Relaxed point defects in SbSc3Te3 (Pm-3m)

Each is one defect in a periodic cell, named by the atoms that it adds and removes. Nearby atoms may have rearranged, and its site needn't be the most stable one. Unless it was free, the lattice is the bulk crystal's, which may come from another functional.

One interstitial H atom (HSb5Sc15Te15), relaxed in r2SCAN+rVV10 with the lattice free:
36
Lattice="5.7825 0.0005 5.8332 5.7825 -5.8332 -0.0005 28.9115 -0.0009 0.0009" pbc="T T T"
Sc 14.468 -5.824 0.014
Sb 17.357 -5.826 0.016
Sc 20.249 -5.812 0.001
Te 20.257 -2.918 0.03
Sc 23.158 -2.926 0.032
Te 26.057 -2.933 0.038
Sb 5.808 -0.007 0.03
Sb 17.365 -0.002 0.025
Sc 20.265 -0.008 0.031
Sb 23.165 -0.016 0.039
Sb 28.954 -0.022 0.045
Te 14.447 -2.912 0.056
Sc 28.946 -2.94 0.087
Te 31.865 -2.937 0.057
Sc 2.928 -0.03 0.053
Sc 26.062 -0.033 0.056
Sc 5.831 -2.935 0.17
Te 14.48 -5.793 2.947
Sc 23.15 -5.787 2.933
Sc 17.384 -5.697 2.934
Te 11.528 -2.917 2.94
Te 17.347 -2.866 2.889
Te 23.126 -2.912 2.936
Te 14.447 -0.033 2.935
Te 20.257 -0.007 2.941
Sc 23.158 -0.009 2.949
Te 34.775 -2.982 3.005
H 9.862 -2.927 2.95
Te 28.954 -2.94 2.964
Sc 5.831 -0.147 2.959
Sc 28.946 -0.064 2.963
Te 26.057 -0.015 2.956
Te 31.865 -0.034 2.961
Sc 17.384 -2.911 5.721
Te 14.48 -2.923 5.816
Sc 23.15 -2.91 5.81
